Relaxed structures from a DFT study of F on C's site next to interstitial O in SiC (P63mc)

They can include metastable forms and reference structures, such as a clean host or a free molecule. Learned potentials proposed many of the starting structures, and made any amorphous part.

A periodic cell (C199FOSi200, charge +1), relaxed in r2SCAN:
401
Lattice="15.3894 0 0 -7.6947 13.3276 0 0 0 20.1543" pbc="T T T"
Si 12.313 0.003 -0.001
Si 7.702 2.663 0
Si 10.773 2.664 0.001
Si 9.238 5.332 0
Si 12.307 5.317 0.018
Si -1.529 8.008 0.018
Si 7.694 7.999 -0.001
Si 10.77 7.998 0.003
Si -3.077 10.658 0
Si 0.002 10.663 0.001
Si 3.076 10.66 -0.001
Si 6.154 10.663 0
Si 9.231 10.662 -0.001
Si -1.533 13.323 0
Si 1.542 13.326 -0.001
F 0.83 4.852 1.188
C -0.005 0.016 1.889
C 12.318 0.016 1.889
C 1.592 2.588 1.882
C 4.637 2.654 1.889
C 7.704 2.664 1.89
C 10.773 2.671 1.892
C -1.501 2.752 1.894
C 3.172 5.324 1.882
C 6.18 5.334 1.884
C 9.211 5.339 1.889
C 12.222 5.343 1.9
C 1.483 7.92 1.894
C 4.601 7.993 1.889
C 7.681 8.004 1.889
C 10.748 8.011 1.893
C -1.594 8.069 1.9
C 3.067 10.649 1.889
C -3.096 10.678 1.889
C -0.004 10.66 1.892
C 6.147 10.667 1.889
C 9.221 10.67 1.889
C -4.607 13.305 1.884
C -1.533 13.321 1.89
C 1.542 13.326 1.889
O -0.615 5.686 2.415
Si 3.121 1.724 2.524
Si 0.007 1.789 2.533
Si 6.173 1.767 2.521
Si 9.238 1.772 2.523
Si 12.319 1.799 2.524
Si 1.799 4.293 2.522
Si 4.684 4.432 2.524
Si 7.698 4.442 2.523
Si 10.719 4.446 2.528
Si -3.117 7.13 2.533
Si 3.071 7.096 2.533
Si 6.15 7.11 2.521
Si 9.216 7.115 2.524
Si -4.632 9.786 2.524
Si -1.569 9.818 2.528
Si 1.524 9.757 2.524
Si 4.612 9.772 2.521
Si 7.685 9.779 2.521
Si -6.16 12.443 2.521
Si -3.075 12.437 2.523
Si 0.006 12.438 2.523
Si 3.076 12.44 2.522
Si 6.155 12.445 2.521
Si -1.708 4.49 2.641
Si -0.125 7.231 2.641
C -0.01 1.783 4.423
C 3.08 1.777 4.416
C 6.157 1.776 4.416
C 9.232 1.777 4.417
C 12.306 1.778 4.418
C 4.618 4.441 4.416
C 7.688 4.443 4.418
C 10.751 4.445 4.425
C 1.521 4.453 4.356
C -3.085 7.112 4.43
C 3.068 7.114 4.423
C 6.149 7.109 4.416
C 9.225 7.112 4.419
C -4.624 9.78 4.419
C -1.552 9.791 4.425
C 1.536 9.778 4.418
C 4.613 9.775 4.415
C 7.689 9.777 4.416
C -6.16 12.444 4.416
C -3.082 12.445 4.418
C -0.001 12.441 4.417
C 3.076 12.44 4.416
C 6.152 12.442 4.415
C -1.594 4.421 4.49
C -0.009 7.167 4.49
Si 3.075 -0.001 5.045
Si 6.155 0.001 5.042
Si 9.232 0.001 5.042
Si 12.307 0 5.04
Si 15.384 0 5.043
Si 1.53 2.657 5.035
Si 4.621 2.663 5.044
Si 7.694 2.666 5.042
Si 10.764 2.667 5.045
Si -0.031 5.349 5.023
Si 3.081 5.343 5.035
Si 6.155 5.334 5.045
Si 9.219 5.336 5.048
Si 4.615 8.001 5.043
Si 7.688 8.001 5.042
Si 10.761 8.003 5.047
Si -3.089 10.672 5.048
Si -0.006 10.668 5.045
Si 3.076 10.666 5.04
Si 6.152 10.665 5.04
Si 9.226 10.666 5.042
Si 13.833 2.653 5.074
Si 12.275 5.338 5.078
Si -1.563 8.025 5.078
Si 1.541 8.018 5.074
C 3.074 0.003 6.93
C 6.154 0.001 6.929
C 9.231 0.001 6.93
C 12.308 0.002 6.929
C 15.385 0.002 6.929
C 1.536 2.674 6.918
C 4.616 2.666 6.928
C 7.693 2.667 6.929
C 10.769 2.667 6.932
C 13.845 2.659 6.949
C -0.003 5.333 6.915
C 3.069 5.33 6.918
C 6.152 5.333 6.93
C 9.226 5.335 6.935
C 1.542 8.005 6.949
C 4.613 7.999 6.929
C 7.689 8 6.93
C 10.764 8.002 6.935
C -3.085 10.667 6.935
C -0.003 10.665 6.932
C 3.075 10.664 6.929
C 6.151 10.665 6.928
C 9.228 10.666 6.93
C 12.295 5.338 6.953
C -1.553 8.007 6.953
Si 1.535 0.891 7.557
Si 4.615 0.889 7.56
Si 7.693 0.89 7.561
Si 10.769 0.89 7.562
Si 13.846 0.885 7.569
Si -0.005 3.557 7.559
Si 3.077 3.555 7.556
Si 6.155 3.555 7.56
Si 9.229 3.557 7.563
Si 12.304 3.555 7.571
Si -1.546 6.224 7.564
Si 1.534 6.222 7.559
Si 4.613 6.222 7.557
Si 7.689 6.224 7.564
Si 10.76 6.227 7.574
Si -3.091 8.892 7.574
Si -0.004 8.891 7.571
Si 3.079 8.891 7.569
Si 6.152 8.888 7.561
Si 9.226 8.889 7.563
Si -4.623 11.554 7.564
Si -1.543 11.553 7.563
Si 1.537 11.553 7.562
Si 4.613 11.553 7.56
Si 7.691 11.552 7.561
C 3.077 3.555 9.449
C 1.537 0.891 9.451
C 4.616 0.889 9.453
C 7.693 0.889 9.455
C 10.771 0.889 9.456
C 13.848 0.887 9.46
C -0.001 3.556 9.452
C 6.155 3.555 9.453
C 9.232 3.556 9.456
C 12.308 3.555 9.461
C -1.54 6.22 9.456
C 1.537 6.22 9.452
C 4.613 6.22 9.451
C 7.692 6.222 9.457
C 10.767 6.224 9.464
C -3.084 8.888 9.464
C -0.003 8.888 9.461
C 3.079 8.888 9.46
C 6.154 8.887 9.454
C 9.23 8.887 9.457
C -4.62 11.552 9.457
C -1.542 11.551 9.456
C 1.537 11.552 9.456
C 4.615 11.552 9.454
C 7.692 11.552 9.454
Si -0.001 0 10.077
Si 3.076 0.001 10.076
Si 6.155 0.001 10.078
Si 9.232 0.001 10.078
Si 12.309 -0.001 10.079
Si 1.538 2.667 10.074
Si 4.617 2.666 10.073
Si 7.694 2.666 10.078
Si 10.769 2.666 10.08
Si 13.849 2.665 10.077
Si -0.001 5.332 10.076
Si 3.076 5.331 10.074
Si 6.154 5.332 10.076
Si 9.23 5.333 10.082
Si 12.308 5.333 10.08
Si -1.542 7.999 10.08
Si 1.538 7.998 10.077
Si 4.617 7.998 10.077
Si 7.692 7.998 10.079
Si 10.767 8 10.085
Si -3.081 10.665 10.082
Si -0.002 10.665 10.08
Si 3.077 10.665 10.079
Si 6.154 10.663 10.077
Si 9.231 10.664 10.079
C 6.156 0 11.966
C 9.234 0 11.967
C -1.539 2.665 11.965
C 1.54 2.665 11.962
C 4.619 2.664 11.961
C 7.695 2.665 11.966
C 10.771 2.666 11.967
C -3.078 5.332 11.968
C 0.001 5.331 11.964
C 3.079 5.33 11.962
C 6.157 5.331 11.964
C 9.234 5.331 11.97
C -4.618 7.997 11.972
C -1.54 7.996 11.968
C 1.539 7.997 11.965
C 4.619 7.997 11.965
C 7.695 7.997 11.968
C -6.156 10.662 11.968
C -3.078 10.662 11.97
C -0.001 10.663 11.967
C 3.079 10.663 11.966
C 6.156 10.662 11.966
C -7.694 13.326 11.965
C -4.616 13.326 11.964
C 4.616 13.326 11.966
Si 0.001 1.775 12.589
Si 3.082 1.775 12.588
Si 6.158 1.776 12.594
Si 9.234 1.776 12.596
Si 12.309 1.775 12.591
Si -1.539 4.443 12.592
Si 1.541 4.442 12.588
Si 4.621 4.44 12.588
Si 7.696 4.442 12.595
Si 10.773 4.443 12.597
Si -3.079 7.109 12.598
Si 0 7.108 12.592
Si 3.08 7.108 12.589
Si 6.157 7.108 12.595
Si 9.233 7.108 12.599
Si -4.617 9.774 12.599
Si -1.539 9.773 12.597
Si 1.54 9.777 12.591
Si 4.617 9.774 12.595
Si 7.694 9.774 12.597
Si -6.155 12.438 12.595
Si -3.077 12.439 12.595
Si 0 12.44 12.596
Si 3.078 12.439 12.597
Si 6.156 12.439 12.595
C 0.002 1.774 14.484
C 3.087 1.772 14.481
C 6.161 1.774 14.49
C 9.236 1.776 14.492
C 12.309 1.773 14.484
C -1.537 4.441 14.488
C 1.544 4.439 14.485
C 4.626 4.438 14.481
C 7.7 4.441 14.491
C 10.777 4.442 14.494
C -3.076 7.107 14.495
C 0.002 7.107 14.488
C 3.082 7.108 14.484
C 6.158 7.107 14.491
C 9.235 7.107 14.494
C -4.615 9.773 14.494
C -1.536 9.771 14.494
C 1.541 9.778 14.484
C 4.618 9.773 14.491
C 7.696 9.773 14.493
C -6.153 12.438 14.491
C -3.074 12.436 14.491
C 0.002 12.438 14.492
C 3.079 12.438 14.493
C 6.157 12.438 14.491
Si 9.236 -0.001 15.114
Si 1.549 2.657 15.092
Si 4.624 2.662 15.106
Si 7.698 2.664 15.113
Si 10.774 2.663 15.112
Si 13.846 2.658 15.094
Si -3.075 5.331 15.112
Si 0.004 5.329 15.098
Si 3.091 5.327 15.092
Si 6.162 5.329 15.108
Si 9.237 5.33 15.114
Si -4.616 7.996 15.115
Si -1.537 7.994 15.112
Si 1.543 8.004 15.094
Si 4.62 7.997 15.109
Si 7.696 7.997 15.114
Si -6.155 10.661 15.114
Si -3.076 10.659 15.114
Si 0.003 10.662 15.112
Si 3.08 10.662 15.112
Si 6.157 10.661 15.114
Si -7.694 13.325 15.109
Si -4.612 13.323 15.108
Si -1.536 13.325 15.113
Si 4.618 13.326 15.112
C 1.556 2.649 16.977
C 4.625 2.661 16.998
C 7.7 2.663 17.004
C 10.776 2.664 17.004
C 13.842 2.654 16.977
C -3.071 5.33 17.01
C 0.014 5.323 17.002
C 3.101 5.324 16.977
C 6.167 5.328 16.999
C 9.241 5.33 17.005
C -4.614 7.995 17.006
C -1.534 7.991 17.01
C 1.545 8.01 16.977
C 4.62 7.997 17.001
C 7.697 7.996 17.004
C -6.155 10.66 17.004
C -3.073 10.656 17.005
C 0.003 10.66 17.004
C 3.08 10.662 17.005
C 6.157 10.662 17.005
C -7.694 13.325 17.001
C -4.608 13.32 16.999
C -1.534 13.324 17.004
C 1.542 13.326 17.005
C 4.618 13.326 17.005
Si 1.547 0.873 17.62
Si 4.623 0.883 17.63
Si 7.699 0.886 17.634
Si 10.775 0.887 17.634
Si 13.851 0.884 17.63
Si 0.004 3.507 17.562
Si 3.088 3.548 17.615
Si 12.314 3.55 17.628
Si 6.163 3.551 17.63
Si 9.238 3.553 17.634
Si -1.537 6.218 17.621
Si 1.582 6.239 17.562
Si 4.635 6.22 17.619
Si 7.703 6.22 17.631
Si 10.776 6.22 17.637
Si -3.077 8.882 17.637
Si 0.005 8.885 17.628
Si 3.082 8.887 17.63
Si 6.158 8.886 17.633
Si 9.235 8.885 17.634
Si -4.613 11.544 17.631
Si -1.536 11.548 17.634
Si 1.541 11.55 17.634
Si 4.618 11.55 17.635
Si 7.695 11.548 17.633
C 0.012 3.491 19.437
C 1.599 6.241 19.437
C 1.55 0.866 19.517
C 4.623 0.882 19.528
C 7.699 0.886 19.531
C 10.775 0.889 19.531
C 13.853 0.896 19.535
C 3.089 3.548 19.52
C 6.164 3.552 19.528
C 9.239 3.555 19.531
C 12.315 3.554 19.529
C 4.642 6.221 19.517
C 7.706 6.222 19.526
C 10.786 6.221 19.533
C -3.072 8.873 19.533
C 0.002 8.882 19.529
C 3.072 8.879 19.535
C 6.154 8.887 19.531
C 9.233 8.885 19.531
C -4.614 11.54 19.526
C -1.537 11.546 19.531
C 1.539 11.549 19.531
C 4.615 11.552 19.533
C 7.693 11.552 19.531
C -1.501 6.198 19.572
Si 0.087 5.281 19.809
Si 1.565 2.626 20.122
Si -1.536 2.679 20.143
Si 3.125 5.328 20.122
Si 6.175 5.33 20.148
Si 1.529 7.987 20.143
Si -4.606 13.312 20.148
Si 0 -0.001 20.152
Si 4.632 2.657 20.15
Si 4.618 7.997 20.152
